Relaxed structures from a DFT study of interstitial C near the interface of SiO2 on 4H-SiC(1-100)

They can include metastable forms and reference structures, such as a clean host or a free molecule. Learned potentials proposed many of the starting structures, and made any amorphous part.

A periodic cell (C81H4O69Si112, charge +2), relaxed in r2SCAN:
266
Lattice="12.3112 0 0 0 10.0772 0 -0.1149 0.7693 25.09" pbc="T T T"
C 4.632 7.193 0.15
Si 7.642 5.17 0.176
Si 4.554 5.279 0.151
C 7.788 7.075 0.194
C 1.517 7.187 0.241
H 3.069 10.032 0.164
Si 10.773 5.144 0.33
Si 1.507 5.298 0.3
C 10.762 7.037 0.359
C 6.099 4.579 1.046
Si 0.012 2.658 1.147
Si 6.123 2.695 1.126
Si 3.056 2.787 1.101
C 9.178 4.546 1.118
Si 3.086 7.768 1.124
Si 6.185 7.78 1.053
Si 9.21 2.702 1.216
C 0.016 4.543 1.163
C 3.065 4.679 1.173
Si -0.002 7.772 1.175
Si 9.238 7.774 1.2
C 3.075 9.635 1.189
C 12.262 9.647 1.184
C 6.196 9.66 1.151
C 9.221 9.661 1.169
Si 1.53 0.202 2.026
Si 4.623 0.21 2.012
C 1.56 2.093 2.019
C 4.58 2.106 1.998
Si 7.692 0.196 2.079
Si 10.752 0.194 2.084
C 7.661 2.091 2.064
C 10.771 2.088 2.065
C 6.18 7.12 2.849
Si 0.003 5.206 2.933
Si 6.14 5.22 2.862
Si 9.21 5.216 2.901
Si 3.083 5.255 2.931
C 0.004 7.107 2.934
C 3.092 7.141 2.911
C 9.236 7.113 2.942
Si 1.551 2.709 3.8
Si 4.604 2.713 3.788
Si 7.681 2.71 3.82
Si 10.774 2.708 3.823
C 1.548 4.598 3.827
C 4.622 4.603 3.804
C 7.675 4.598 3.795
C 10.758 4.595 3.806
Si 7.692 7.742 3.802
Si 10.779 7.738 3.824
Si 1.552 7.753 3.804
Si 4.638 7.757 3.774
C 1.537 9.639 3.81
C 4.63 9.644 3.799
C 7.699 9.628 3.84
C 10.767 9.626 3.845
Si 0.006 0.189 4.703
Si 3.083 0.188 4.688
Si 6.157 0.191 4.702
Si 9.234 0.185 4.721
C 0.007 2.084 4.697
C 3.08 2.083 4.698
C 6.145 2.084 4.695
C 9.231 2.083 4.713
Si 1.554 5.23 5.591
Si 4.627 5.23 5.576
Si 7.691 5.229 5.573
Si 10.772 5.228 5.578
C 1.559 7.122 5.586
C 4.639 7.125 5.569
C 7.7 7.12 5.583
C 10.781 7.118 5.6
Si 0.009 2.705 6.464
Si 3.083 2.705 6.466
Si 6.157 2.704 6.46
Si 9.242 2.706 6.482
C 0.001 4.592 6.468
C 3.095 4.596 6.491
C 6.162 4.593 6.477
C 9.234 4.596 6.474
Si 0.02 7.747 6.462
Si 3.1 7.745 6.466
Si 6.17 7.747 6.466
Si 9.238 7.745 6.47
C 0.011 9.633 6.483
C 3.087 9.633 6.477
C 6.166 9.633 6.484
C 9.244 9.633 6.498
C 4.626 2.079 7.344
C 1.537 2.08 7.356
C 7.699 2.081 7.365
C 10.789 2.085 7.377
Si 1.547 10.263 7.363
Si 4.625 10.261 7.357
Si 7.705 10.262 7.365
Si 10.79 10.268 7.367
Si 0.024 5.23 8.23
Si 6.155 5.226 8.244
Si 9.245 5.228 8.245
C 0.03 7.118 8.238
Si 3.1 5.223 8.271
C 3.109 7.117 8.259
C 6.182 7.116 8.253
C 9.245 7.121 8.259
Si 1.535 2.694 9.121
Si 4.631 2.7 9.097
Si 7.7 2.702 9.131
C 1.536 4.586 9.136
C 7.7 4.592 9.13
C 10.79 4.587 9.131
Si 1.564 7.744 9.131
Si 4.654 7.734 9.14
Si 7.708 7.746 9.143
Si 10.806 7.753 9.094
C 4.636 9.617 9.14
Si 10.807 2.699 9.157
C 4.651 4.591 9.187
C 1.546 9.628 9.153
C 7.714 9.63 9.155
C 10.801 9.64 9.152
C 3.093 2.045 9.938
C 6.153 2.074 9.999
C 9.248 2.073 10.012
Si 3.095 10.225 10.023
Si 6.165 10.264 10.012
Si 9.261 10.26 10.027
C 0.029 2.092 10.102
Si 0.021 10.267 10.069
Si 1.531 5.231 10.898
Si 7.684 5.231 10.907
Si 10.836 5.252 10.916
C 1.57 7.121 10.911
C 4.692 7.109 10.935
C 10.819 7.138 10.862
Si 4.661 5.218 10.994
C 7.72 7.129 10.983
C 9.264 4.487 11.494
Si 3.071 2.692 11.639
Si 9.319 7.809 11.674
Si 6.108 2.653 11.76
Si 9.273 2.659 11.809
C 3.057 4.582 11.756
Si 3.134 7.693 11.79
Si 0.033 7.756 11.773
Si 6.165 7.814 11.837
C 3.106 9.563 11.821
C 6.176 9.678 11.797
C 9.27 9.658 11.836
Si 0.033 2.741 11.915
C 6.238 4.546 11.933
C -0.005 4.637 11.899
C 0.013 9.613 11.868
C 4.55 2.092 12.647
C 1.645 2.025 12.67
C 7.674 2.107 12.674
C 10.789 2.072 12.717
Si 1.585 10.196 12.712
Si 4.613 10.278 12.688
Si 7.705 10.264 12.711
Si 10.808 10.274 12.786
O 3.256 6.918 13.247
O -0.059 7.091 13.269
O 9.531 7.21 13.29
Si 2.949 5.328 13.465
O 6.176 7.473 13.499
Si 0.053 5.494 13.596
H 10.726 2.446 13.749
Si 6.932 4.46 13.692
O 8.364 5.452 13.72
O 7.537 2.94 13.886
C 8.539 6.703 13.917
O 2.128 2.458 13.993
H 4.658 9.82 14.096
Si 3.756 2.761 14.188
O 1.517 5.213 14.195
O 7.709 9.502 14.173
O 1.654 9.658 14.237
O 3.933 4.39 14.342
O 10.755 9.823 14.35
Si 7.282 7.999 14.596
O 11.298 5.08 14.746
O 6.28 4.908 15.042
O 4.265 2.125 15.558
Si 1.601 8.961 15.7
O 2.608 7.683 15.809
Si 11.011 9.401 15.903
O 0.059 8.512 15.973
O 7.228 7.918 16.184
Si 11.203 4.672 16.329
O 10.872 3.087 16.425
O 9.698 8.639 16.458
Si 5.898 5.12 16.601
O 4.897 6.387 16.551
O 2.091 10.069 16.787
O 11.27 0.591 16.85
Si 3.801 7.504 16.912
Si 4.055 2.826 17.015
O 2.783 3.823 17.006
O 9.96 5.466 16.985
O 0.301 4.923 17.115
O 4.43 9.014 17.128
O 5.305 3.794 17.296
O 7.301 5.309 17.314
Si 8.342 8.396 17.333
Si 11.535 2.031 17.472
O 0.784 2.405 17.668
Si 1.387 3.909 17.806
Si 3.387 10.124 17.777
O 3.946 1.55 17.993
Si 8.711 5.548 18.028
O 7.7 9.716 18.035
O 3.109 7.082 18.311
O 8.611 7.16 18.375
O 10.924 2.192 18.949
O 8.86 4.382 19.153
O 3.015 9.569 19.25
O 1.713 4.324 19.329
Si 3.265 8.008 19.638
O 9.567 9.787 19.62
Si 7.997 10.247 19.572
O 7.875 1.817 19.836
O 4.795 7.834 20.128
Si 8.544 3.278 20.348
O 11.688 8.166 20.369
Si 11.243 2.186 20.547
O 7.001 9.346 20.53
O 2.087 7.562 20.616
Si 10.663 9.386 20.744
Si 1.174 4.341 20.86
O 11.513 0.661 21.029
O 0.185 3.074 21.018
O 9.887 2.836 21.143
O 0.339 5.725 21.075
Si 0.574 7.329 21.126
Si 6.088 8.083 21.069
O 6.917 6.691 21.21
O 7.751 4.206 21.442
O 2.43 4.163 21.909
O 9.663 9.01 21.951
Si 7.779 5.675 22.151
O 9.224 6.45 22.337
O 5.48 8.313 22.539
O 0.563 7.892 22.63
Si 9.361 7.91 23.056
O 2.938 8.956 23.111
Si 2.757 4.513 23.459
Si 1.411 8.795 23.647
Si 4.476 8.93 23.613
O 4.111 5.422 23.733
O 7.301 5.494 23.704
O 0.791 10.314 23.679
O 4.98 10.492 23.731
O 7.667 0.904 23.846
O 10.517 0.883 23.879
O 1.479 5.431 23.892
O 7.991 8.26 23.908
H 10.716 5.503 24.008
O 10.624 8.153 24.054
Si 6.19 1.12 24.538
O 2.878 3.269 24.545
Si 12.006 1.05 24.551
Si 9.091 1.215 24.584
O 5.982 2.729 24.739
O -0.069 2.668 24.758
O 9.098 2.836 24.806

A periodic cell (C81H4O69Si112, charge +1, net moment 1 μB), relaxed in r2SCAN:
266
Lattice="12.3112 0 0 0 10.0772 0 -0.1149 0.7693 25.09" pbc="T T T"
Si 7.641 5.169 0.185
Si 4.551 5.269 0.157
C 7.778 7.071 0.209
C 1.51 7.173 0.241
C 4.62 7.182 0.161
H 3.058 10.015 0.166
Si 10.771 5.136 0.335
Si 1.501 5.283 0.299
C 10.761 7.027 0.376
C 6.096 4.566 1.044
Si 0.007 2.641 1.145
Si 6.119 2.682 1.124
Si 3.051 2.772 1.095
C 9.174 4.532 1.115
Si 3.076 7.75 1.127
Si 6.181 7.765 1.05
Si 9.205 2.688 1.213
C 0.012 4.525 1.159
C 3.059 4.664 1.166
Si 9.234 7.751 1.197
Si 12.303 7.75 1.18
C 3.066 9.618 1.191
C 6.188 9.646 1.151
C 9.214 9.645 1.172
C 12.256 9.629 1.185
Si 1.522 0.183 2.027
Si 4.616 0.193 2.01
C 1.555 2.075 2.013
C 4.573 2.09 1.99
Si 7.686 0.178 2.078
Si 10.745 0.175 2.084
C 7.655 2.074 2.058
C 10.765 2.069 2.059
C 6.172 7.102 2.847
Si 0 5.186 2.931
Si 3.075 5.234 2.927
Si 6.134 5.202 2.861
Si 9.205 5.197 2.9
C 0.002 7.087 2.938
C 3.082 7.122 2.91
C 9.231 7.093 2.944
Si 1.544 2.689 3.795
Si 4.596 2.694 3.783
Si 7.675 2.689 3.815
Si 10.768 2.686 3.817
C 1.545 4.578 3.819
C 4.612 4.584 3.794
C 7.669 4.577 3.787
C 10.754 4.573 3.798
Si 1.545 7.731 3.808
Si 4.629 7.737 3.771
Si 7.687 7.719 3.799
Si 10.774 7.715 3.823
C 1.529 9.619 3.811
C 4.621 9.625 3.796
C 7.691 9.607 3.837
C 10.761 9.604 3.843
Si -0.003 0.166 4.704
Si 3.075 0.167 4.687
Si 6.148 0.169 4.697
Si 9.227 0.162 4.718
C 0.001 2.061 4.689
C 3.073 2.063 4.692
C 6.136 2.062 4.684
C 9.225 2.058 4.703
Si 1.546 5.205 5.584
Si 4.619 5.206 5.567
Si 7.684 5.203 5.565
Si 10.768 5.201 5.571
C 1.551 7.099 5.589
C 4.626 7.103 5.562
C 7.69 7.095 5.577
C 10.775 7.093 5.597
Si 6.15 2.681 6.45
Si 0 2.68 6.456
Si 3.074 2.684 6.461
Si 9.236 2.678 6.471
C 0.001 4.568 6.453
C 3.087 4.575 6.485
C 6.149 4.568 6.457
C 9.23 4.567 6.458
Si 0.009 7.72 6.467
Si 3.091 7.721 6.469
Si 6.157 7.723 6.457
Si 9.23 7.717 6.465
C 0 9.606 6.484
C 3.077 9.61 6.475
C 6.155 9.61 6.478
C 9.235 9.604 6.493
C 4.619 2.058 7.335
C 7.69 2.051 7.348
C 1.528 2.055 7.35
C 10.783 2.053 7.365
Si 1.535 10.238 7.363
Si 4.616 10.239 7.353
Si 7.697 10.237 7.36
Si 10.777 10.238 7.371
Si 0.01 5.193 8.217
Si 6.151 5.195 8.222
Si 9.243 5.191 8.228
C 0.016 7.087 8.242
C 6.163 7.088 8.234
C 9.233 7.088 8.246
Si 3.091 5.2 8.269
C 3.098 7.095 8.267
Si 1.523 2.671 9.117
Si 4.624 2.683 9.088
Si 7.7 2.667 9.114
Si 10.794 2.664 9.143
C 1.528 4.562 9.132
C 7.688 4.558 9.089
C 10.798 4.556 9.108
Si 1.548 7.717 9.137
Si 4.65 7.714 9.143
Si 7.689 7.716 9.116
Si 10.784 7.715 9.101
C 4.624 9.597 9.133
C 7.699 9.598 9.148
C 4.644 4.574 9.177
C 1.531 9.602 9.152
C 10.784 9.599 9.16
C 3.084 2.025 9.927
C 9.242 2.01 9.998
C 6.145 2.056 9.984
Si 3.082 10.205 10.015
Si 6.155 10.247 10.002
Si 9.242 10.205 10.045
C 0.019 2.062 10.094
Si 0.002 10.238 10.071
Si 7.696 5.185 10.843
Si 1.519 5.205 10.897
Si 10.817 5.196 10.883
C 1.551 7.098 10.927
C 7.675 7.088 10.915
C 10.795 7.089 10.867
Si 4.666 5.213 10.984
C 4.695 7.106 10.953
C 9.261 4.475 11.488
Si 3.062 2.677 11.626
Si 6.103 2.663 11.741
Si 9.272 2.661 11.749
C 3.056 4.57 11.748
Si 9.258 7.676 11.698
Si -0.006 7.729 11.77
Si 3.127 7.68 11.789
Si 6.197 7.814 11.847
C 3.091 9.549 11.815
C 6.168 9.68 11.788
Si 0.015 2.71 11.91
C -0.016 4.606 11.89
C 6.243 4.551 11.888
C -0.009 9.586 11.873
C 9.231 9.567 11.901
C 4.546 2.085 12.628
C 7.684 2.142 12.615
C 1.635 2.009 12.657
C 10.762 2.035 12.697
Si 1.568 10.18 12.703
Si 4.601 10.271 12.671
Si 7.676 10.327 12.706
Si 10.778 10.236 12.798
O 3.274 6.912 13.252
O 12.148 7.065 13.269
C 8.907 6.739 13.389
Si 2.952 5.322 13.454
O 6.39 7.553 13.53
Si 7.045 4.529 13.59
Si 0.034 5.469 13.58
O 8.45 5.56 13.551
H 10.678 2.426 13.722
O 7.622 3.003 13.821
O 2.126 2.46 13.976
H 4.632 9.806 14.077
Si 3.757 2.76 14.162
O 1.51 5.235 14.172
O 1.635 9.644 14.232
O 3.934 4.388 14.342
O 7.533 9.828 14.268
O 8.828 7.529 14.394
O 10.745 9.797 14.373
Si 7.325 8.285 14.667
O 11.299 5.081 14.759
O 6.36 4.975 14.932
O 4.261 2.117 15.531
Si 1.604 8.978 15.707
O 2.613 7.701 15.821
Si 11.026 9.438 15.937
O 0.066 8.529 16.013
O 7.197 8.104 16.24
Si 11.232 4.729 16.355
O 10.881 3.153 16.479
Si 5.96 5.162 16.486
O 4.935 6.417 16.471
O 9.715 8.774 16.604
O 11.361 0.664 16.804
O 2.121 10.106 16.764
Si 3.846 7.528 16.879
Si 4.105 2.857 16.972
O 2.838 3.862 17.006
O 10.027 5.551 17.045
O 0.355 4.973 17.103
O 4.462 9.046 17.082
O 5.373 3.825 17.177
O 7.354 5.367 17.218
Si 8.327 8.487 17.402
Si 11.578 2.081 17.479
O 0.823 2.464 17.681
Si 3.43 10.161 17.737
Si 1.44 3.961 17.797
O 4.001 1.585 17.964
Si 8.72 5.608 18.015
O 7.667 9.786 18.124
O 3.202 7.098 18.299
O 8.574 7.209 18.399
O 10.954 2.187 18.954
O 8.83 4.43 19.138
O 3.058 9.602 19.209
O 1.769 4.373 19.321
Si 3.31 8.047 19.615
Si 8 10.303 19.647
O 9.57 9.842 19.663
O 7.88 1.871 19.889
O 4.83 7.898 20.138
Si 8.557 3.336 20.353
O 11.712 8.219 20.358
Si 11.265 2.223 20.549
O 2.107 7.609 20.57
O 7.02 9.402 20.621
Si 1.207 4.378 20.842
Si 10.68 9.425 20.768
O 0.219 3.109 20.99
O 0.367 5.761 21.038
O 11.519 0.706 21.065
O 9.921 2.914 21.125
Si 0.6 7.366 21.097
Si 6.107 8.118 21.106
O 6.939 6.725 21.217
O 7.761 4.244 21.451
O 2.451 4.186 21.899
O 9.691 9.015 21.968
Si 7.792 5.708 22.165
O 9.244 6.463 22.344
O 0.586 7.893 22.609
O 5.476 8.29 22.571
Si 9.386 7.918 23.078
O 2.936 8.955 23.119
Si 2.761 4.514 23.459
Si 4.468 8.921 23.633
O 4.114 5.42 23.733
O 7.303 5.508 23.707
Si 1.409 8.786 23.654
O 0.785 10.304 23.681
O 4.974 10.483 23.733
O 7.661 0.892 23.847
O 10.509 0.869 23.883
O 1.475 5.423 23.886
O 8.005 8.255 23.911
H 10.712 5.497 24.013
O 10.661 8.14 24.056
Si 6.186 1.107 24.543
O 2.876 3.262 24.534
Si 11.998 1.033 24.556
Si 9.084 1.198 24.591
O 5.977 2.718 24.735
O -0.074 2.651 24.755
O 9.092 2.821 24.802

A periodic cell (C81H4O69Si112, charge +1, net moment 1 μB), relaxed in r2SCAN:
266
Lattice="12.3112 0 0 0 10.0772 0 -0.1149 0.7693 25.09" pbc="T T T"
Si 7.635 5.17 0.189
Si 4.543 5.273 0.164
C 7.773 7.073 0.206
C 1.502 7.176 0.236
C 4.614 7.186 0.16
H 3.049 10.021 0.167
Si 10.764 5.139 0.341
Si 1.493 5.286 0.302
C 10.755 7.03 0.374
C 6.088 4.571 1.049
Si 6.174 7.769 1.048
Si -0.001 2.645 1.149
Si 6.11 2.687 1.128
Si 3.042 2.776 1.106
C 9.167 4.536 1.121
Si 3.067 7.755 1.124
Si 9.198 2.692 1.217
C 0.004 4.529 1.165
C 3.049 4.668 1.174
Si 9.227 7.756 1.194
Si 12.296 7.754 1.179
C 3.057 9.623 1.192
C 9.206 9.649 1.173
C 12.248 9.632 1.187
C 6.18 9.651 1.153
Si 1.513 0.188 2.031
Si 4.607 0.197 2.012
C 1.544 2.08 2.021
C 4.565 2.095 1.996
Si 7.678 0.184 2.079
Si 10.737 0.18 2.085
C 7.647 2.079 2.061
C 10.757 2.074 2.064
C 6.163 7.108 2.847
Si -0.012 5.192 2.936
Si 3.062 5.24 2.934
Si 6.124 5.209 2.865
Si 9.196 5.204 2.905
C -0.008 7.093 2.938
C 3.07 7.128 2.91
C 9.223 7.1 2.943
Si 1.531 2.696 3.804
Si 4.586 2.699 3.787
Si 7.666 2.696 3.818
Si 10.757 2.693 3.823
C 1.529 4.584 3.831
C 4.601 4.589 3.798
C 7.659 4.583 3.793
C 10.744 4.58 3.807
Si 1.533 7.737 3.809
Si 4.618 7.742 3.769
Si 7.678 7.726 3.797
Si 10.764 7.722 3.822
C 1.517 9.625 3.814
C 4.61 9.631 3.798
C 7.682 9.614 3.839
C 10.751 9.611 3.846
Si -0.014 0.174 4.708
Si 3.064 0.173 4.689
Si 6.139 0.176 4.698
Si 9.218 0.17 4.72
C -0.013 2.07 4.702
C 3.061 2.069 4.696
C 6.127 2.069 4.687
C 9.215 2.067 4.71
Si 1.525 5.212 5.599
Si 4.603 5.214 5.57
Si 7.673 5.213 5.57
Si 10.754 5.211 5.58
C 1.536 7.107 5.591
C 4.612 7.11 5.56
C 7.68 7.104 5.577
C 10.764 7.102 5.597
Si -0.017 2.69 6.471
Si 3.059 2.69 6.465
Si 6.139 2.688 6.452
Si 9.224 2.69 6.479
C -0.025 4.578 6.482
C 3.07 4.581 6.49
C 6.136 4.575 6.458
C 9.218 4.578 6.47
Si -0.004 7.728 6.471
Si 3.078 7.728 6.468
Si 6.144 7.731 6.452
Si 9.221 7.728 6.464
C -0.014 9.616 6.489
C 3.065 9.616 6.477
C 6.145 9.618 6.478
C 9.226 9.616 6.495
C 4.605 2.062 7.333
C 1.513 2.063 7.357
C 7.681 2.061 7.355
C 10.765 2.07 7.388
Si 1.523 10.246 7.367
Si 4.605 10.244 7.353
Si 7.687 10.247 7.36
Si 10.765 10.252 7.378
Si 6.133 5.205 8.218
Si 9.226 5.208 8.239
C 0 7.099 8.247
C 6.151 7.097 8.224
C 9.226 7.103 8.244
Si -0.024 5.206 8.254
Si 3.07 5.206 8.271
C 3.084 7.1 8.264
Si 1.506 2.678 9.123
Si 4.608 2.684 9.084
Si 7.681 2.675 9.12
C 1.506 4.569 9.145
C 7.673 4.563 9.087
Si 1.536 7.724 9.138
Si 4.638 7.715 9.136
Si 7.679 7.732 9.104
Si 10.774 7.733 9.107
C 4.614 9.599 9.133
C 7.695 9.616 9.146
Si 10.774 2.683 9.173
C 4.626 4.575 9.171
C 10.747 4.573 9.185
C 1.519 9.61 9.155
C 10.771 9.622 9.165
C 3.069 2.028 9.923
C 6.129 2.051 9.977
C 9.22 2.061 10.047
Si 3.073 10.207 10.016
Si 6.146 10.243 10.003
C 0.003 2.076 10.108
Si 9.234 10.23 10.057
Si -0.007 10.25 10.076
Si 7.638 5.211 10.805
Si 1.501 5.213 10.91
C 1.545 7.104 10.924
C 4.683 7.098 10.938
C 7.664 7.099 10.879
C 10.788 7.118 10.87
Si 4.643 5.207 10.974
Si 10.779 5.239 10.96
Si 3.048 2.676 11.62
Si 6.084 2.64 11.73
Si 9.239 7.686 11.71
Si 9.235 2.671 11.817
C 3.043 4.567 11.751
C 9.147 4.599 11.75
Si -0.004 7.741 11.777
Si 3.124 7.679 11.784
Si 6.194 7.792 11.828
C 3.084 9.549 11.814
C 6.161 9.66 11.788
Si 0.001 2.723 11.925
C 6.22 4.532 11.863
C -0.036 4.622 11.923
C -0.011 9.6 11.875
C 9.234 9.582 11.88
C 4.532 2.071 12.611
C 7.644 2.096 12.644
C 1.623 2.019 12.659
C 10.747 2.048 12.725
Si 1.566 10.188 12.707
Si 4.599 10.256 12.67
Si 7.678 10.267 12.712
Si 10.772 10.236 12.797
O 8.727 5.211 13.129
O 3.289 6.909 13.245
C 9.17 6.653 13.296
O 12.228 7.088 13.282
Si 7.071 4.498 13.532
Si 2.981 5.318 13.459
O 6.406 7.469 13.474
Si 0.066 5.493 13.613
H 10.694 2.421 13.759
O 7.507 2.942 13.856
O 2.127 2.491 13.963
Si 3.765 2.755 14.141
H 4.641 9.8 14.078
O 1.547 5.227 14.191
O 7.665 9.633 14.223
O 1.65 9.663 14.237
O 4.003 4.385 14.323
O 10.751 9.763 14.361
O 8.777 7.093 14.463
Si 7.423 8.08 14.618
O 11.345 5.102 14.797
O 6.593 5.12 14.893
O 4.232 2.074 15.5
Si 1.637 8.977 15.704
O 2.649 7.7 15.799
Si 11.049 9.417 15.928
O 0.1 8.524 16.011
O 7.25 8.023 16.209
Si 11.274 4.726 16.383
Si 6.037 5.175 16.431
O 4.966 6.393 16.416
O 10.926 3.146 16.476
O 9.744 8.745 16.591
O 11.382 0.654 16.784
Si 3.89 7.514 16.847
O 2.171 10.095 16.763
Si 4.152 2.838 16.933
O 5.443 3.792 17.012
O 2.898 3.854 17.035
O 0.401 4.958 17.128
O 10.068 5.527 17.09
O 4.515 9.027 17.056
O 7.369 5.346 17.275
Si 8.349 8.451 17.374
Si 11.618 2.065 17.468
O 0.868 2.44 17.662
Si 3.494 10.148 17.718
Si 1.485 3.935 17.807
O 4.082 1.57 17.938
Si 8.75 5.595 18.041
O 7.685 9.752 18.098
O 3.248 7.083 18.269
O 8.608 7.199 18.406
O 11 2.171 18.946
O 8.857 4.415 19.163
O 3.125 9.591 19.191
O 1.798 4.334 19.337
Si 3.336 8.028 19.591
Si 8.007 10.279 19.621
O 9.581 9.835 19.653
O 7.883 1.85 19.872
O 4.841 7.852 20.144
O 11.713 8.196 20.344
Si 8.566 3.308 20.357
Si 11.282 2.198 20.546
O 2.108 7.608 20.524
O 7.027 9.378 20.598
Si 1.218 4.358 20.85
Si 10.686 9.406 20.757
O 0.224 3.095 21.006
O 0.388 5.749 21.03
O 11.537 0.679 21.058
O 9.928 2.868 21.121
Si 0.612 7.356 21.076
Si 6.118 8.099 21.104
O 6.947 6.706 21.229
O 7.777 4.217 21.465
O 2.456 4.171 21.914
O 9.696 8.997 21.957
Si 7.801 5.686 22.172
O 9.25 6.446 22.355
O 0.602 7.891 22.587
O 5.483 8.297 22.567
Si 9.39 7.909 23.075
O 2.935 8.957 23.115
Si 2.757 4.51 23.47
Si 1.405 8.786 23.645
Si 4.468 8.921 23.627
O 4.108 5.419 23.743
O 7.305 5.496 23.714
O 0.777 10.302 23.68
O 4.97 10.486 23.733
O 7.654 0.896 23.85
O 10.502 0.871 23.883
O 1.469 5.419 23.891
O 8.01 8.252 23.908
H 10.706 5.494 24.02
O 10.666 8.137 24.053
Si 6.178 1.112 24.544
O 2.87 3.26 24.547
Si 11.992 1.034 24.556
Si 9.078 1.202 24.592
O 5.968 2.722 24.739
O -0.081 2.653 24.76
O 9.087 2.825 24.806
